Relaxed structures from a DFT study of the Rh adatom on Si-terminated B20 RhSi(111)

They can include metastable forms and reference structures, such as a clean host or a free molecule. Learned potentials proposed many of the starting structures, and made any amorphous part.

The clean face (15 Rh and 15 Si atoms), relaxed in r2SCAN with the first 14 atoms held:
30
Lattice="6.6226 0 0 3.3113 5.7353 0 0 0 24" pbc="T T F"
Rh 5.978 2.284 6.5
Rh 8.278 4.035 6.5
Rh 5.612 5.152 6.5
Si 4.358 0.604 7.34
Si 1.656 1.659 7.34
Si 3.921 3.472 7.34
Rh 0 0 8.15
Si 6.623 3.824 8.335
Rh 2.666 0.372 9.204
Rh 4.967 2.123 9.204
Rh 2.301 3.24 9.204
Si 7.232 1.56 10.043
Si 4.358 4.428 10.043
Si 8.278 5.483 10.043
Rh 6.623 3.824 10.852
Si 3.311 1.912 11.004
Rh 1.64 0.176 11.903
Rh 5.65 1.332 11.903
Rh 2.644 4.227 11.903
Si 7.657 2.531 12.765
Si 4.986 3.574 12.765
Si 7.225 5.365 12.765
Rh 3.311 1.912 13.39
Si 0 0 13.83
Rh 5.883 2.2 14.606
Rh 8.398 3.995 14.606
Rh 5.586 5.276 14.606
Si 4.458 0.458 15.287
Si 1.479 1.645 15.287
Si 3.997 3.632 15.287

A slab (45 Rh and 45 Si atoms), relaxed in r2SCAN with the first 42 atoms held:
90
Lattice="9.9338 5.7353 0 -9.9338 5.7353 0 0 0 24" pbc="T T F"
Rh -0.645 2.284 6.5
Rh -4.967 4.035 6.5
Rh 1.656 4.035 6.5
Rh -7.633 5.152 6.5
Rh -1.011 5.152 6.5
Rh 5.612 5.152 6.5
Rh -3.956 8.02 6.5
Rh 2.666 8.02 6.5
Rh -1.656 9.77 6.5
Si 1.656 1.659 7.34
Si -2.702 3.472 7.34
Si 3.921 3.472 7.34
Si -5.576 6.339 7.34
Si 1.046 6.339 7.34
Si 7.669 6.339 7.34
Si -1.656 7.395 7.34
Si 4.967 7.395 7.34
Si 0.609 9.207 7.34
Rh 0 0 8.15
Rh -3.311 5.735 8.15
Rh 3.311 5.735 8.15
Si -6.623 3.824 8.335
Si 0 3.824 8.335
Si 6.623 3.824 8.335
Rh -1.656 2.123 9.204
Rh -4.322 3.24 9.204
Rh 2.301 3.24 9.204
Rh -7.268 6.108 9.204
Rh -0.645 6.108 9.204
Rh 5.978 6.108 9.204
Rh -4.967 7.858 9.204
Rh 1.656 7.858 9.204
Rh -1.011 8.975 9.204
Si 0.609 1.56 10.043
Si -2.265 4.428 10.043
Si 4.358 4.428 10.043
Si -4.967 5.483 10.043
Si 1.656 5.483 10.043
Si 8.278 5.483 10.043
Si -2.702 7.295 10.043
Si 3.921 7.295 10.043
Si 1.046 10.163 10.043
Rh -6.623 3.824 10.853
Rh 0 3.824 10.853
Rh 6.623 3.824 10.853
Si -3.311 1.912 11.004
Si 3.311 1.912 11.004
Si 0 7.647 11.004
Rh -0.972 1.332 11.903
Rh -3.979 4.228 11.903
Rh 2.644 4.228 11.903
Rh -8.294 5.911 11.903
Rh -1.672 5.911 11.903
Rh 4.951 5.911 11.903
Rh -4.283 7.067 11.903
Rh 2.339 7.067 11.903
Rh -0.668 9.963 11.903
Si 1.034 2.532 12.766
Si -1.635 3.574 12.766
Si 4.987 3.574 12.766
Si -6.021 5.365 12.766
Si 0.602 5.365 12.766
Si 7.224 5.365 12.766
Si -2.277 8.267 12.766
Si 4.345 8.267 12.766
Si 1.676 9.309 12.766
Rh -3.311 1.912 13.389
Rh 3.311 1.912 13.389
Rh 0 7.647 13.389
Si 0 0 13.83
Si -3.311 5.735 13.83
Si 3.311 5.735 13.83
Rh -0.741 2.2 14.606
Rh -4.846 3.994 14.606
Rh 1.776 3.994 14.606
Rh -7.658 5.277 14.606
Rh -1.035 5.277 14.606
Rh 5.587 5.277 14.606
Rh -4.052 7.936 14.606
Rh 2.571 7.936 14.606
Rh -1.535 9.729 14.606
Si 1.478 1.645 15.288
Si -2.626 3.633 15.288
Si 3.997 3.633 15.288
Si -5.474 6.193 15.288
Si 1.148 6.193 15.288
Si 7.771 6.193 15.288
Si -1.834 7.38 15.288
Si 4.789 7.38 15.288
Si 0.686 9.368 15.288

A slab (46 Rh and 45 Si atoms), relaxed in r2SCAN with the first 42 atoms held:
91
Lattice="9.9338 5.7353 0 -9.9338 5.7353 0 0 0 24" pbc="T T F"
Rh -0.645 2.284 6.5
Rh -4.967 4.035 6.5
Rh 1.656 4.035 6.5
Rh -7.633 5.152 6.5
Rh -1.011 5.152 6.5
Rh 5.612 5.152 6.5
Rh -3.956 8.02 6.5
Rh 2.666 8.02 6.5
Rh -1.656 9.77 6.5
Si 1.656 1.659 7.34
Si -2.702 3.472 7.34
Si 3.921 3.472 7.34
Si -5.576 6.339 7.34
Si 1.046 6.339 7.34
Si 7.669 6.339 7.34
Si -1.656 7.395 7.34
Si 4.967 7.395 7.34
Si 0.609 9.207 7.34
Rh 0 0 8.15
Rh -3.311 5.735 8.15
Rh 3.311 5.735 8.15
Si -6.623 3.824 8.335
Si 0 3.824 8.335
Si 6.623 3.824 8.335
Rh -1.656 2.123 9.204
Rh -4.322 3.24 9.204
Rh 2.301 3.24 9.204
Rh -7.268 6.108 9.204
Rh -0.645 6.108 9.204
Rh 5.978 6.108 9.204
Rh -4.967 7.858 9.204
Rh 1.656 7.858 9.204
Rh -1.011 8.975 9.204
Si 0.609 1.56 10.043
Si -2.265 4.428 10.043
Si 4.358 4.428 10.043
Si -4.967 5.483 10.043
Si 1.656 5.483 10.043
Si 8.278 5.483 10.043
Si -2.702 7.295 10.043
Si 3.921 7.295 10.043
Si 1.046 10.163 10.043
Rh 0.006 3.826 10.851
Rh 6.618 3.827 10.852
Rh 3.31 9.553 10.852
Si -3.311 1.921 11.009
Si -6.615 7.642 11.01
Si -0.008 7.643 11.009
Rh -0.969 1.337 11.911
Rh -3.99 4.233 11.91
Rh 2.668 4.219 11.891
Rh -8.292 5.906 11.911
Rh -1.671 5.898 11.91
Rh 4.946 5.936 11.891
Rh -4.273 7.074 11.91
Rh 2.32 7.051 11.891
Rh -0.673 9.963 11.911
Si 1.037 2.53 12.746
Si 7.224 5.368 12.746
Si 1.673 9.307 12.746
Si -1.643 3.571 12.773
Si 4.999 3.579 12.791
Si -6.021 5.372 12.774
Si 0.6 5.351 12.791
Si -2.271 8.263 12.773
Si 4.334 8.275 12.791
Rh -3.32 1.917 13.401
Rh 3.32 1.916 13.401
Rh -0.001 7.637 13.401
Si 3.311 5.735 13.715
Si 0 0 13.831
Si -3.311 5.735 13.836
Rh -0.768 2.19 14.62
Rh -4.846 3.984 14.639
Rh 1.701 3.951 14.564
Rh 5.661 5.232 14.564
Rh -7.654 5.305 14.62
Rh -1.028 5.282 14.639
Rh -4.061 7.939 14.639
Rh 2.572 8.021 14.564
Rh -1.513 9.71 14.62
Si 1.456 1.651 15.292
Si -2.624 3.644 15.3
Si -5.467 6.186 15.3
Si 7.776 6.17 15.292
Si -1.843 7.376 15.3
Si 0.702 9.383 15.292
Si 3.994 3.597 15.384
Si 1.118 6.213 15.385
Si 4.821 7.395 15.385
Rh 3.311 5.735 16.03

A slab (46 Rh and 45 Si atoms), relaxed in r2SCAN with the first 42 atoms held:
91
Lattice="9.9338 5.7353 0 -9.9338 5.7353 0 0 0 24" pbc="T T F"
Rh -0.645 2.284 6.5
Rh -4.967 4.035 6.5
Rh 1.656 4.035 6.5
Rh -7.633 5.152 6.5
Rh -1.011 5.152 6.5
Rh 5.612 5.152 6.5
Rh -3.956 8.02 6.5
Rh 2.666 8.02 6.5
Rh -1.656 9.77 6.5
Si 1.656 1.659 7.34
Si -2.702 3.472 7.34
Si 3.921 3.472 7.34
Si -5.576 6.339 7.34
Si 1.046 6.339 7.34
Si 7.669 6.339 7.34
Si -1.656 7.395 7.34
Si 4.967 7.395 7.34
Si 0.609 9.207 7.34
Rh 0 0 8.15
Rh -3.311 5.735 8.15
Rh 3.311 5.735 8.15
Si -6.623 3.824 8.335
Si 0 3.824 8.335
Si 6.623 3.824 8.335
Rh -1.656 2.123 9.204
Rh -4.322 3.24 9.204
Rh 2.301 3.24 9.204
Rh -7.268 6.108 9.204
Rh -0.645 6.108 9.204
Rh 5.978 6.108 9.204
Rh -4.967 7.858 9.204
Rh 1.656 7.858 9.204
Rh -1.011 8.975 9.204
Si 0.609 1.56 10.043
Si -2.265 4.428 10.043
Si 4.358 4.428 10.043
Si -4.967 5.483 10.043
Si 1.656 5.483 10.043
Si 8.278 5.483 10.043
Si -2.702 7.295 10.043
Si 3.921 7.295 10.043
Si 1.046 10.163 10.043
Rh -6.621 3.827 10.85
Rh 0.002 3.821 10.85
Rh 6.619 3.823 10.85
Si -3.311 1.912 10.997
Si 3.311 1.911 11.017
Si 0 7.647 11.001
Rh -0.966 1.333 11.905
Rh -3.983 4.233 11.905
Rh 2.64 4.24 11.902
Rh -8.304 5.901 11.902
Rh -1.666 5.907 11.901
Rh 4.948 5.905 11.905
Rh -4.27 7.064 11.902
Rh 2.34 7.074 11.901
Rh -0.674 9.96 11.901
Si 1.042 2.53 12.782
Si -1.636 3.579 12.756
Si 4.981 3.568 12.782
Si -6.023 5.373 12.782
Si 0.604 5.361 12.775
Si 7.228 5.364 12.756
Si -2.282 8.267 12.774
Si 4.342 8.264 12.756
Si 1.678 9.313 12.774
Rh -3.312 1.912 13.372
Rh 3.311 1.912 13.373
Rh 0 7.647 13.385
Si -3.304 5.738 13.822
Si 3.305 5.74 13.822
Si -0.001 11.463 13.822
Rh -0.77 2.207 14.617
Rh -4.839 3.965 14.616
Rh 1.765 4.023 14.599
Rh -7.678 5.252 14.598
Rh -1.037 5.279 14.613
Rh 5.608 5.299 14.617
Rh -4.02 7.931 14.598
Rh 2.568 7.933 14.613
Rh -1.532 9.728 14.613
Si -2.623 3.636 15.285
Si 1.141 6.199 15.294
Si 7.772 6.187 15.286
Si -1.824 7.383 15.294
Si 4.784 7.382 15.285
Si 0.683 9.358 15.294
Si 1.339 1.604 15.375
Si 4.032 3.773 15.375
Si -5.37 6.094 15.376
Rh 3.311 1.912 16.368

A slab (46 Rh and 45 Si atoms), relaxed in r2SCAN with the first 42 atoms held:
91
Lattice="9.9338 5.7353 0 -9.9338 5.7353 0 0 0 24" pbc="T T F"
Rh -0.645 2.284 6.5
Rh -4.967 4.035 6.5
Rh 1.656 4.035 6.5
Rh -7.633 5.152 6.5
Rh -1.011 5.152 6.5
Rh 5.612 5.152 6.5
Rh -3.956 8.02 6.5
Rh 2.666 8.02 6.5
Rh -1.656 9.77 6.5
Si 1.656 1.659 7.34
Si -2.702 3.472 7.34
Si 3.921 3.472 7.34
Si -5.576 6.339 7.34
Si 1.046 6.339 7.34
Si 7.669 6.339 7.34
Si -1.656 7.395 7.34
Si 4.967 7.395 7.34
Si 0.609 9.207 7.34
Rh 0 0 8.15
Rh -3.311 5.735 8.15
Rh 3.311 5.735 8.15
Si -6.623 3.824 8.335
Si 0 3.824 8.335
Si 6.623 3.824 8.335
Rh -1.656 2.123 9.204
Rh -4.322 3.24 9.204
Rh 2.301 3.24 9.204
Rh -7.268 6.108 9.204
Rh -0.645 6.108 9.204
Rh 5.978 6.108 9.204
Rh -4.967 7.858 9.204
Rh 1.656 7.858 9.204
Rh -1.011 8.975 9.204
Si 0.609 1.56 10.043
Si -2.265 4.428 10.043
Si 4.358 4.428 10.043
Si -4.967 5.483 10.043
Si 1.656 5.483 10.043
Si 8.278 5.483 10.043
Si -2.702 7.295 10.043
Si 3.921 7.295 10.043
Si 1.046 10.163 10.043
Rh -6.623 3.823 10.841
Rh 6.623 3.824 10.838
Rh 0 3.824 10.879
Si -3.303 1.928 10.998
Si 3.293 1.911 10.998
Si 0.01 7.631 10.998
Rh -0.964 1.337 11.931
Rh -3.982 4.249 11.898
Rh 2.636 4.231 11.93
Rh -8.311 5.898 11.897
Rh -1.671 5.902 11.93
Rh 4.965 5.916 11.896
Rh -4.295 7.077 11.896
Rh 2.359 7.059 11.898
Rh -0.671 9.948 11.896
Si 4.934 3.58 12.729
Si -6.035 5.363 12.74
Si 7.256 5.408 12.728
Si -2.256 8.218 12.728
Si 4.351 8.28 12.739
Si 1.684 9.298 12.739
Si 1.012 2.558 12.839
Si -1.602 3.58 12.839
Si 0.59 5.333 12.838
Rh -3.313 1.948 13.369
Rh -6.653 7.628 13.37
Rh 0.032 7.63 13.369
Si -3.309 5.746 13.833
Si 3.319 5.728 13.833
Si 9.923 5.731 13.833
Rh 5.629 5.336 14.53
Rh -4.123 7.942 14.531
Rh -1.505 9.663 14.531
Rh -4.851 4.011 14.592
Rh -7.671 5.264 14.592
Rh 2.587 7.931 14.592
Rh -0.798 2.104 14.693
Rh 1.887 3.992 14.693
Rh -1.089 5.372 14.692
Si -5.516 6.197 15.231
Si 4.814 7.414 15.23
Si 0.703 9.33 15.231
Si 1.46 1.634 15.274
Si -2.626 3.653 15.274
Si 1.166 6.183 15.274
Si 4.209 3.737 15.552
Si 7.754 5.957 15.553
Si -2.028 7.51 15.551
Rh 6.621 3.826 16.489

A slab (46 Rh and 45 Si atoms), relaxed in r2SCAN with the first 42 atoms held:
91
Lattice="9.9338 5.7353 0 -9.9338 5.7353 0 0 0 24" pbc="T T F"
Rh -0.645 2.284 6.5
Rh -4.967 4.035 6.5
Rh 1.656 4.035 6.5
Rh -7.633 5.152 6.5
Rh -1.011 5.152 6.5
Rh 5.612 5.152 6.5
Rh -3.956 8.02 6.5
Rh 2.666 8.02 6.5
Rh -1.656 9.77 6.5
Si 1.656 1.659 7.34
Si -2.702 3.472 7.34
Si 3.921 3.472 7.34
Si -5.576 6.339 7.34
Si 1.046 6.339 7.34
Si 7.669 6.339 7.34
Si -1.656 7.395 7.34
Si 4.967 7.395 7.34
Si 0.609 9.207 7.34
Rh 0 0 8.15
Rh -3.311 5.735 8.15
Rh 3.311 5.735 8.15
Si -6.623 3.824 8.335
Si 0 3.824 8.335
Si 6.623 3.824 8.335
Rh -1.656 2.123 9.204
Rh -4.322 3.24 9.204
Rh 2.301 3.24 9.204
Rh -7.268 6.108 9.204
Rh -0.645 6.108 9.204
Rh 5.978 6.108 9.204
Rh -4.967 7.858 9.204
Rh 1.656 7.858 9.204
Rh -1.011 8.975 9.204
Si 0.609 1.56 10.043
Si -2.265 4.428 10.043
Si 4.358 4.428 10.043
Si -4.967 5.483 10.043
Si 1.656 5.483 10.043
Si 8.278 5.483 10.043
Si -2.702 7.295 10.043
Si 3.921 7.295 10.043
Si 1.046 10.163 10.043
Rh -0.007 3.82 10.828
Rh 6.611 3.827 10.862
Rh 3.313 9.549 10.856
Si -3.3 1.917 10.995
Si 3.316 1.914 11.021
Si -0.006 7.641 10.994
Rh -0.954 1.319 11.898
Rh -3.99 4.228 11.917
Rh -8.295 5.894 11.888
Rh -1.681 5.911 11.887
Rh 4.946 5.899 11.901
Rh -4.274 7.072 11.922
Rh 2.33 7.056 11.883
Rh -0.672 9.958 11.907
Rh 2.578 4.239 11.997
Si -1.609 3.576 12.741
Si 0.576 5.376 12.747
Si 1.045 2.545 12.824
Si 4.945 3.571 12.845
Si -6.014 5.377 12.755
Si 7.238 5.363 12.754
Si -2.292 8.28 12.779
Si 4.344 8.253 12.787
Si 1.674 9.315 12.758
Rh -3.29 1.911 13.363
Rh -6.646 7.63 13.388
Rh -0.019 7.657 13.38
Si 3.337 5.708 13.697
Si -9.913 5.734 13.823
Si -3.295 5.711 13.817
Rh -0.713 2.263 14.591
Rh -7.651 5.26 14.574
Rh -0.966 5.281 14.595
Rh 5.708 5.286 14.648
Rh -4.017 7.932 14.631
Rh 2.552 7.971 14.57
Rh -1.519 9.74 14.629
Rh -4.804 3.922 14.658
Si 1.482 1.714 15.2
Si -2.577 3.641 15.278
Si -5.395 6.066 15.307
Si 7.837 6.224 15.277
Si -1.789 7.385 15.268
Si 0.698 9.38 15.301
Si 1.072 6.238 15.354
Si 4.759 7.377 15.357
Si 4.573 3.741 15.952
Rh 3.243 5.639 15.965
Rh -6.535 7.647 16.383

A slab (46 Rh and 45 Si atoms), relaxed in r2SCAN with the first 42 atoms held:
91
Lattice="9.9338 5.7353 0 -9.9338 5.7353 0 0 0 24" pbc="T T F"
Rh -0.645 2.284 6.5
Rh -4.967 4.035 6.5
Rh 1.656 4.035 6.5
Rh -7.633 5.152 6.5
Rh -1.011 5.152 6.5
Rh 5.612 5.152 6.5
Rh -3.956 8.02 6.5
Rh 2.666 8.02 6.5
Rh -1.656 9.77 6.5
Si 1.656 1.659 7.34
Si -2.702 3.472 7.34
Si 3.921 3.472 7.34
Si -5.576 6.339 7.34
Si 1.046 6.339 7.34
Si 7.669 6.339 7.34
Si -1.656 7.395 7.34
Si 4.967 7.395 7.34
Si 0.609 9.207 7.34
Rh 0 0 8.15
Rh -3.311 5.735 8.15
Rh 3.311 5.735 8.15
Si -6.623 3.824 8.335
Si 0 3.824 8.335
Si 6.623 3.824 8.335
Rh -1.656 2.123 9.204
Rh -4.322 3.24 9.204
Rh 2.301 3.24 9.204
Rh -7.268 6.108 9.204
Rh -0.645 6.108 9.204
Rh 5.978 6.108 9.204
Rh -4.967 7.858 9.204
Rh 1.656 7.858 9.204
Rh -1.011 8.975 9.204
Si 0.609 1.56 10.043
Si -2.265 4.428 10.043
Si 4.358 4.428 10.043
Si -4.967 5.483 10.043
Si 1.656 5.483 10.043
Si 8.278 5.483 10.043
Si -2.702 7.295 10.043
Si 3.921 7.295 10.043
Si 1.046 10.163 10.043
Rh -0.009 3.821 10.831
Rh 6.617 3.83 10.858
Rh 3.313 9.547 10.859
Si -3.299 1.917 11.008
Si -6.62 7.647 11.011
Si -0.006 7.642 10.994
Rh -0.952 1.325 11.907
Rh -3.987 4.213 11.917
Rh -8.28 5.9 11.909
Rh -1.688 5.91 11.884
Rh 4.951 5.906 11.896
Rh -4.283 7.069 11.908
Rh 2.329 7.051 11.884
Rh -0.664 9.972 11.906
Rh 2.588 4.229 11.981
Si 0.573 5.368 12.743
Si -2.272 8.28 12.743
Si 1.048 2.55 12.834
Si -1.613 3.564 12.756
Si 4.96 3.582 12.812
Si -6.012 5.369 12.765
Si 7.226 5.352 12.782
Si 4.342 8.258 12.8
Si 1.673 9.313 12.756
Rh 3.311 1.914 13.398
Rh 6.636 7.629 13.394
Rh -0.019 7.654 13.378
Si 3.342 5.713 13.684
Si -3.315 5.697 13.821
Si 0.03 0.027 13.855
Rh -0.703 2.26 14.601
Rh -7.638 5.327 14.614
Rh -0.983 5.274 14.578
Rh -4.04 7.931 14.589
Rh 2.55 7.984 14.575
Rh -1.528 9.735 14.609
Rh -4.83 3.942 14.657
Rh 5.658 5.218 14.661
Si 1.599 1.831 15.217
Si -2.596 3.635 15.282
Si -5.455 6.167 15.26
Si 7.801 6.222 15.271
Si -1.811 7.38 15.259
Si 0.7 9.406 15.289
Si 1.04 6.224 15.356
Si 4.735 7.333 15.371
Si 4.308 3.486 15.767
Rh 3.145 5.577 15.921
Rh 2.439 3.101 16.841
